Relaxed structures from a DFT study of C on Ga's site at the Ga core of the 90° Shockley partial in GaAs (F-43m)

They can include metastable forms and reference structures, such as a clean host or a free molecule. Learned potentials proposed many of the starting structures, and made any amorphous part.

The defect in the dipole's cell (As288CGa287, charge -1), relaxed in r2SCAN:
576
Lattice="19.6274 -19.6999 0.0151 21.968 19.6999 -0.0305 0 0 16.0337" pbc="T T T"
As 20.443 -16.82 0.02
Ga 22.731 -15.99 0.017
As 15.681 -13.532 0.013
As 22.626 -13.532 0.011
Ga 17.998 -12.703 0.014
As 10.979 -10.256 0.019
As 17.965 -10.238 0.012
As 24.88 -10.231 0.002
Ga 20.287 -9.428 0.009
As 20.323 -6.968 0.011
As 27.205 -6.988 0.001
Ga 29.514 -6.2 0.015
Ga 8.597 -6.119 0.014
Ga 15.692 -6.136 0.008
Ga 22.643 -6.147 0.007
As 8.495 -3.658 0.014
As 15.824 -3.67 0.014
As 22.765 -3.689 0.009
As 29.567 -3.747 0.006
Ga 3.816 -2.87 0.021
Ga 18.189 -2.862 0.011
Ga 25.094 -2.863 0.002
As 18.54 -0.418 0.014
Ga 1.143 0.422 0.045
Ga 20.868 0.428 0.003
As 35.452 2.817 0
As 21.153 2.876 0.008
Ga 30.606 3.608 0.047
Ga 16.624 3.666 0.023
Ga 23.491 3.706 0.005
Ga 37.759 3.705 -0.008
As 16.671 6.12 0.011
As 30.606 6.099 0.011
As 23.589 6.162 0.003
Ga 18.979 6.957 0.004
Ga 25.924 6.97 0.006
Ga 32.942 6.95 -0.006
As 12.139 9.405 -0.011
As 19.008 9.412 0.003
As 25.951 9.434 0
Ga 14.438 10.197 0.011
Ga 21.311 10.25 -0.002
Ga 28.278 10.257 0.005
As 14.414 12.626 0.034
As 21.278 12.706 -0.006
As 28.249 12.725 -0.008
Ga 16.693 13.468 -0.019
Ga 23.582 13.536 -0.008
As 23.481 15.992 -0.013
Ga 18.859 16.799 -0.024
As 3.479 -0.417 0.092
Ga 8.029 0.434 0.074
As 14.333 2.715 0.066
Ga 31.887 -3.028 0.151
C 14.009 0.706 0.319
As 32.459 -0.636 0.585
Ga 11.95 0.616 1.11
As 34.71 -0.621 1.743
As 12.213 -3.581 1.829
As 15.062 -0.203 1.827
As 11.022 2.858 1.846
Ga 12.17 -6.068 1.937
Ga 14.605 -2.723 1.911
Ga 8.706 7.011 1.943
As 16.985 -16.818 2.02
Ga 19.286 -15.981 2.023
As 19.169 -13.525 2.017
As 26.049 -13.503 1.99
Ga 14.47 -12.747 2.018
Ga 21.474 -12.708 2.013
As 14.465 -10.26 2.01
As 21.439 -10.251 2.011
As 28.308 -10.26 1.99
Ga 30.616 -9.505 2.004
Ga 9.816 -9.397 2.027
Ga 16.795 -9.424 2.019
Ga 23.742 -9.424 2.01
As 30.604 -7.081 2.012
As 23.772 -6.973 2.01
As 9.823 -6.901 2.014
As 16.834 -6.948 2.023
Ga 26.081 -6.161 2.005
Ga 19.175 -6.145 2.016
As 5.032 -3.67 2.032
As 19.301 -3.684 2.025
As 26.182 -3.707 2.007
Ga 35.116 -3.035 1.987
Ga 21.645 -2.855 2.011
Ga 28.5 -2.914 2.02
As 28.809 -0.459 1.973
As 21.973 -0.408 2.003
Ga 24.349 0.418 1.968
Ga 39.279 0.425 1.989
Ga 17.448 0.468 1.975
As 4.25 2.874 2.003
As 17.741 2.896 2.03
As 24.648 2.868 1.998
Ga 27.032 3.65 2.01
Ga 34.156 3.564 1.998
Ga 20.05 3.718 2.014
Ga 6.501 3.758 1.966
Ga 13.231 3.781 2.001
As 27.096 6.127 2.002
As 34.105 6.071 1.992
As 13.292 6.2 1.984
As 20.132 6.166 2.01
Ga 29.444 6.933 2.029
Ga 15.584 6.982 2.014
Ga 22.446 6.991 2.007
As 15.584 9.412 2.017
As 22.475 9.446 2.004
As 29.464 9.425 2.007
Ga 17.871 10.243 2.007
Ga 24.792 10.27 2.002
As 17.83 12.689 2.003
As 24.765 12.731 1.998
Ga 20.115 13.524 1.997
Ga 27.083 13.568 2.002
As 20.006 15.976 1.987
Ga 22.286 16.817 1.986
As 21.973 19.275 1.994
Ga 32.902 -6.329 2.077
Ga 7.35 -2.793 2.064
Ga 4.681 0.427 2.065
As 31.717 2.777 2.091
As 32.882 -3.917 2.155
As 7.076 -0.336 2.181
Ga 31.118 0.376 2.321
As 11.804 -0.353 3.521
Ga 11.2 -2.742 3.893
As 38.083 -0.431 3.93
Ga 35.685 0.392 3.916
Ga 9.891 3.764 3.907
As 9.862 6.201 3.922
As 20.444 -16.819 4.025
Ga 22.734 -15.99 4.023
As 15.673 -13.546 4.019
As 22.62 -13.538 4.017
Ga 17.991 -12.713 4.02
Ga 24.91 -12.713 4.009
As 10.982 -10.264 4.024
As 24.867 -10.267 4.011
As 17.965 -10.247 4.018
Ga 27.164 -9.466 3.999
Ga 13.302 -9.387 4.004
Ga 20.285 -9.432 4.015
As 20.321 -6.974 4.016
As 27.163 -7.033 4.01
As 13.316 -6.891 3.978
Ga 29.468 -6.289 4.014
Ga 15.653 -6.051 3.993
Ga 22.639 -6.147 4.013
Ga 8.675 -6.003 4.026
As 29.484 -3.876 4.019
As 36.224 -3.761 4.032
As 22.758 -3.693 4.012
As 15.73 -3.55 3.984
As 8.709 -3.49 4.027
Ga 3.788 -2.875 4.021
Ga 25.082 -2.869 4.012
Ga 18.134 -2.833 4.009
As 3.464 -0.418 4.014
As 18.43 -0.389 4.038
As 25.381 -0.423 4.002
Ga 27.731 0.349 4.028
Ga 1.135 0.422 4.005
Ga 20.814 0.427 4.003
Ga 14.042 0.454 4.024
As 28.16 2.807 4.035
As 35.41 2.845 3.994
As 14.308 2.904 4
As 21.157 2.873 4.013
As 7.597 2.989 3.983
Ga 16.604 3.709 4.028
Ga 23.5 3.696 4.006
Ga 37.744 3.689 3.984
As 16.692 6.154 4.022
As 23.6 6.16 4.004
Ga 32.942 6.935 4.006
Ga 12.149 6.989 3.994
Ga 18.992 6.976 4.017
Ga 25.936 6.979 4.003
As 12.137 9.418 4
As 19.013 9.426 4.011
As 25.973 9.452 4
Ga 14.442 10.191 4.031
Ga 21.314 10.257 4.008
Ga 28.306 10.294 4.006
As 21.273 12.71 4.003
As 28.31 12.782 3.998
Ga 16.681 13.492 4.014
Ga 23.574 13.535 3.999
As 23.46 15.989 3.992
Ga 18.843 16.816 3.984
Ga 31.74 -3.042 4.137
Ga 30.575 3.594 4.104
As 30.6 6.088 4.055
As 14.42 12.613 4.059
Ga 8.077 0.596 4.273
As 31.326 -0.672 4.489
Ga 10.334 0.598 5.251
As 28.931 -0.552 5.936
As 10.965 2.907 5.898
Ga 8.719 6.988 5.949
As 16.958 -16.825 6.024
Ga 19.266 -15.993 6.026
As 19.156 -13.532 6.028
As 26.051 -13.505 6.021
Ga 14.5 -12.708 6.022
Ga 21.465 -12.716 6.023
As 21.426 -10.258 6.023
As 28.314 -10.274 5.993
As 14.478 -10.233 6.006
Ga 30.615 -9.489 6.019
Ga 9.817 -9.402 6.028
Ga 16.799 -9.394 6.01
Ga 23.73 -9.434 6.014
As 30.602 -7.063 6.028
As 23.751 -6.984 6.02
As 9.826 -6.905 6.026
As 16.826 -6.919 5.996
Ga 26.06 -6.182 6.015
Ga 19.169 -6.137 6.012
Ga 12.167 -6.048 6.002
As 5.006 -3.702 6.013
As 19.285 -3.68 6.006
As 26.138 -3.739 6.023
As 12.222 -3.554 5.995
Ga 21.628 -2.859 6.009
Ga 28.432 -2.928 5.998
Ga 35.061 -2.921 6.026
Ga 7.31 -2.814 6.009
As 34.795 -0.463 5.988
As 21.925 -0.411 6.005
Ga 24.264 0.424 5.997
Ga 39.238 0.414 5.958
As 4.245 2.879 6.011
As 17.706 2.871 6.029
As 24.622 2.87 6.016
Ga 13.239 3.732 6.008
Ga 20.026 3.694 6.016
Ga 26.992 3.683 6.014
Ga 34.22 3.665 6.038
Ga 6.51 3.757 6.011
As 27.08 6.15 6.015
As 34.151 6.139 6.01
As 13.265 6.172 6.002
As 20.131 6.152 6.016
Ga 15.563 6.972 6.027
Ga 22.446 6.976 6.01
Ga 29.427 6.956 6.038
As 15.578 9.408 6.038
As 22.474 9.434 6.008
As 29.459 9.44 6.017
Ga 17.87 10.24 6.015
Ga 24.79 10.255 6.005
As 17.832 12.685 6.014
As 24.755 12.714 5.999
Ga 20.113 13.537 6.004
Ga 27.069 13.543 5.995
As 20.005 15.993 5.995
Ga 22.287 16.829 5.993
As 21.98 19.289 5.975
Ga 32.897 -6.284 6.071
As 32.855 -3.865 6.12
Ga 14.624 -2.76 6.058
As 6.766 -0.403 6.083
Ga 4.485 0.417 6.052
Ga 17.31 0.432 6.08
As 31.891 2.803 6.107
As 14.925 -0.313 6.181
Ga 32.484 0.394 6.302
As 10.225 -0.39 7.587
Ga 10.809 -2.776 7.905
Ga 27.742 0.37 7.888
Ga 9.876 3.768 7.912
As 20.436 -16.822 8.029
Ga 22.724 -15.994 8.025
As 15.677 -13.533 8.031
As 22.623 -13.538 8.024
Ga 17.989 -12.693 8.032
Ga 24.906 -12.683 8.015
As 10.976 -10.264 8.037
As 17.951 -10.222 8.027
As 24.872 -10.244 8.017
Ga 27.178 -9.453 8
Ga 13.305 -9.418 8.014
Ga 20.276 -9.422 8.026
As 20.299 -6.962 8.028
As 27.183 -7.015 8.014
As 13.344 -6.939 7.987
Ga 29.486 -6.237 8.033
Ga 8.594 -6.122 8.031
Ga 15.686 -6.118 8.023
Ga 22.621 -6.147 8.023
As 29.508 -3.803 8.015
As 36.213 -3.761 8.02
As 8.504 -3.664 8.029
As 15.807 -3.657 8.025
As 22.724 -3.69 8.027
Ga 3.815 -2.867 8.028
Ga 18.17 -2.86 8.027
Ga 25.047 -2.865 8.014
As 18.502 -0.418 8.032
As 25.358 -0.422 7.998
As 38.218 -0.432 8
Ga 35.886 0.349 8.016
Ga 1.124 0.417 8.039
Ga 20.828 0.423 8.015
As 28.152 2.821 8.003
As 35.443 2.811 8.022
As 7.635 2.878 7.994
As 21.142 2.87 8.025
As 14.377 3.007 8.031
Ga 23.481 3.699 8.02
Ga 37.744 3.701 8.012
Ga 16.656 3.765 8.032
As 30.597 6.077 8.034
As 9.849 6.2 7.955
As 16.72 6.194 8.029
As 23.588 6.157 8.02
Ga 32.934 6.936 8.017
Ga 12.14 6.991 8.001
Ga 19.014 7.002 8.02
Ga 25.921 6.969 8.021
As 12.137 9.416 8.004
As 19.028 9.445 8.019
As 25.95 9.433 8.015
Ga 14.432 10.22 8.04
Ga 21.326 10.269 8.011
Ga 28.277 10.253 8.023
As 21.284 12.722 8.005
As 28.248 12.72 8.008
Ga 16.677 13.5 8.012
Ga 23.586 13.544 8.003
As 23.481 15.999 7.994
Ga 18.841 16.809 8.003
Ga 31.791 -3.023 8.147
As 3.466 -0.414 8.09
Ga 7.937 0.401 8.052
Ga 30.568 3.574 8.074
As 14.401 12.653 8.071
Ga 13.901 0.633 8.312
As 32.212 -0.659 8.49
Ga 11.649 0.606 9.291
As 12.229 -3.57 9.865
As 34.638 -0.514 9.911
As 10.971 2.922 9.899
As 16.988 -16.821 10.034
Ga 19.285 -15.983 10.035
As 19.169 -13.524 10.029
As 26.051 -13.506 10.005
Ga 14.464 -12.751 10.036
Ga 21.474 -12.711 10.027
As 14.46 -10.261 10.026
As 21.433 -10.254 10.024
As 28.311 -10.261 10.004
Ga 30.627 -9.518 10.031
Ga 9.814 -9.4 10.043
Ga 16.785 -9.407 10.042
Ga 23.736 -9.431 10.023
As 30.613 -7.093 10.025
As 23.756 -6.98 10.023
As 9.823 -6.904 10.03
Ga 26.065 -6.177 10.016
Ga 12.168 -6.054 9.957
Ga 19.156 -6.138 10.04
As 5.028 -3.672 10.041
As 26.144 -3.725 10.014
Ga 21.611 -2.855 10.036
Ga 28.453 -2.935 10.014
Ga 35.102 -2.904 10.026
Ga 14.66 -2.789 10.02
As 28.688 -0.476 9.96
As 21.885 -0.405 10.049
Ga 24.239 0.424 10.001
Ga 39.311 0.422 10.005
As 4.242 2.872 10.014
As 17.721 2.871 10.034
As 24.623 2.867 10.023
Ga 34.166 3.54 10.03
Ga 20.026 3.703 10.032
Ga 27.008 3.662 10.02
Ga 6.492 3.754 9.973
Ga 13.206 3.825 9.993
As 27.085 6.135 10.025
As 34.1 6.056 10.014
As 13.275 6.237 10.026
As 20.133 6.157 10.024
Ga 29.44 6.925 10.046
Ga 8.709 7.012 9.956
Ga 15.579 6.991 10.03
Ga 22.444 6.987 10.023
As 15.585 9.423 10.037
As 22.476 9.445 10.018
As 29.462 9.42 10.026
Ga 17.873 10.252 10.022
Ga 24.791 10.27 10.018
As 17.833 12.696 10.016
As 24.763 12.731 10.012
Ga 20.12 13.53 10.011
Ga 27.08 13.566 10.014
As 20.014 15.979 9.999
Ga 22.292 16.818 9.998
As 22.002 19.277 10.01
As 16.812 -6.926 10.058
Ga 32.888 -6.26 10.11
As 19.268 -3.677 10.057
Ga 7.346 -2.798 10.072
Ga 4.664 0.425 10.075
Ga 17.475 0.417 10.071
As 31.708 2.732 10.113
As 32.86 -3.833 10.174
As 15.185 -0.382 10.166
As 7.049 -0.342 10.195
Ga 30.977 0.348 10.312
As 11.752 -0.378 11.623
Ga 11.172 -2.765 11.924
Ga 27.627 0.383 11.944
Ga 35.844 0.388 11.865
Ga 9.851 3.804 11.918
As 20.447 -16.821 12.041
Ga 22.737 -15.995 12.041
As 15.684 -13.539 12.033
As 22.621 -13.542 12.033
Ga 17.998 -12.708 12.033
Ga 24.911 -12.719 12.024
As 10.979 -10.268 12.041
As 24.865 -10.273 12.025
As 17.967 -10.244 12.032
Ga 27.161 -9.477 12.013
Ga 13.3 -9.392 12.021
Ga 20.286 -9.432 12.031
As 20.318 -6.975 12.032
As 27.156 -7.046 12.02
As 13.314 -6.898 11.998
Ga 29.468 -6.331 12.02
Ga 22.634 -6.151 12.028
Ga 8.668 -6.01 12.039
As 29.457 -3.921 12.002
As 36.241 -3.755 12.02
As 22.745 -3.698 12.028
As 8.692 -3.5 12.045
Ga 3.793 -2.874 12.036
Ga 25.065 -2.88 12.02
As 25.317 -0.427 12.013
As 38.203 -0.428 11.992
Ga 1.163 0.423 12.028
As 28.147 2.813 12.042
As 35.444 2.836 12.02
As 14.288 2.885 11.99
As 21.146 2.873 12.037
As 7.573 2.993 12.003
Ga 16.588 3.692 12.026
Ga 23.487 3.704 12.027
Ga 37.757 3.699 12.002
As 16.685 6.14 12.031
As 9.849 6.229 11.957
As 23.594 6.166 12.027
Ga 32.941 6.931 12.02
Ga 18.986 6.968 12.025
Ga 25.929 6.986 12.023
As 12.141 9.407 12.042
As 19.014 9.417 12.022
As 25.969 9.457 12.02
Ga 14.44 10.199 12.048
Ga 21.313 10.253 12.022
Ga 28.302 10.294 12.021
As 21.277 12.707 12.016
As 28.305 12.781 12.013
Ga 16.689 13.5 12.025
Ga 23.577 13.534 12.014
As 23.467 15.989 12.005
Ga 18.867 16.817 12.004
Ga 15.651 -6.06 12.072
As 15.72 -3.563 12.115
Ga 18.121 -2.831 12.063
As 3.493 -0.414 12.051
Ga 20.801 0.429 12.088
Ga 30.583 3.576 12.113
As 30.6 6.076 12.073
Ga 12.152 6.972 12.05
As 14.423 12.627 12.067
Ga 31.678 -3.044 12.183
As 18.432 -0.388 12.153
Ga 13.991 0.442 12.171
Ga 8.057 0.602 12.284
As 31.169 -0.64 12.674
Ga 10.297 0.589 13.283
As 28.887 -0.62 13.781
As 34.857 -0.464 13.907
As 10.915 2.904 13.901
As 16.975 -16.823 14.043
Ga 19.278 -15.99 14.046
As 19.164 -13.531 14.042
As 26.048 -13.501 14.043
Ga 14.508 -12.707 14.035
Ga 21.471 -12.716 14.039
As 21.431 -10.259 14.037
As 28.313 -10.26 14.018
As 14.483 -10.235 14.022
Ga 30.617 -9.484 14.046
Ga 9.815 -9.404 14.043
Ga 16.809 -9.414 14.035
Ga 23.734 -9.437 14.029
As 30.61 -7.056 14.047
As 23.756 -6.988 14.033
As 9.82 -6.909 14.042
As 16.845 -6.948 14.034
Ga 26.066 -6.196 14.029
Ga 12.165 -6.074 14.021
Ga 19.182 -6.145 14.038
As 26.135 -3.751 14.029
As 5.004 -3.698 14.032
As 19.304 -3.689 14.035
As 12.194 -3.585 14.023
Ga 28.443 -3.02 13.993
Ga 21.646 -2.863 14.038
Ga 35.095 -2.928 14.009
Ga 7.306 -2.812 14.029
As 21.968 -0.416 14.048
Ga 24.293 0.433 14.035
Ga 39.325 0.423 13.986
As 4.246 2.878 14.038
As 17.7 2.878 14.04
As 24.624 2.879 14.034
Ga 13.219 3.605 14.031
Ga 20.027 3.7 14.037
Ga 26.99 3.688 14.02
Ga 34.252 3.677 14.039
Ga 6.507 3.76 14.036
As 34.157 6.146 14.026
As 20.122 6.153 14.033
As 27.08 6.153 14.031
Ga 15.552 6.939 14.038
Ga 8.712 7.003 13.979
Ga 22.439 6.98 14.03
Ga 29.428 6.96 14.049
As 15.575 9.379 14.045
As 22.47 9.436 14.027
As 29.456 9.441 14.031
Ga 17.867 10.218 14.027
Ga 24.787 10.258 14.025
As 17.84 12.664 14.017
As 24.754 12.717 14.018
Ga 20.12 13.523 14.021
Ga 27.07 13.546 14.013
As 20.022 15.978 14.009
Ga 22.302 16.822 14.014
As 22.038 19.286 14.013
Ga 32.907 -6.283 14.08
As 32.878 -3.854 14.124
As 6.817 -0.392 14.149
Ga 4.519 0.417 14.099
As 31.924 2.804 14.126
As 13.273 6.079 14.054
Ga 14.551 -2.72 14.183
Ga 17.259 0.461 14.177
Ga 32.599 0.41 14.35
As 14.762 -0.181 14.519
As 10.355 -0.379 15.601
Ga 10.799 -2.793 15.92
Ga 27.905 0.4 15.939
Ga 35.936 0.371 15.909
Ga 9.896 3.776 15.934
Ga 24.907 -12.673 16.035
Ga 13.312 -9.425 16.031
Ga 27.186 -9.433 16.023
As 13.35 -6.949 16.004
As 36.238 -3.793 16.001
As 25.498 -0.421 15.97
As 38.248 -0.435 15.996
As 28.194 2.846 15.999
As 7.653 2.894 16.022
As 9.849 6.205 15.978
Ga 12.144 6.978 16.014
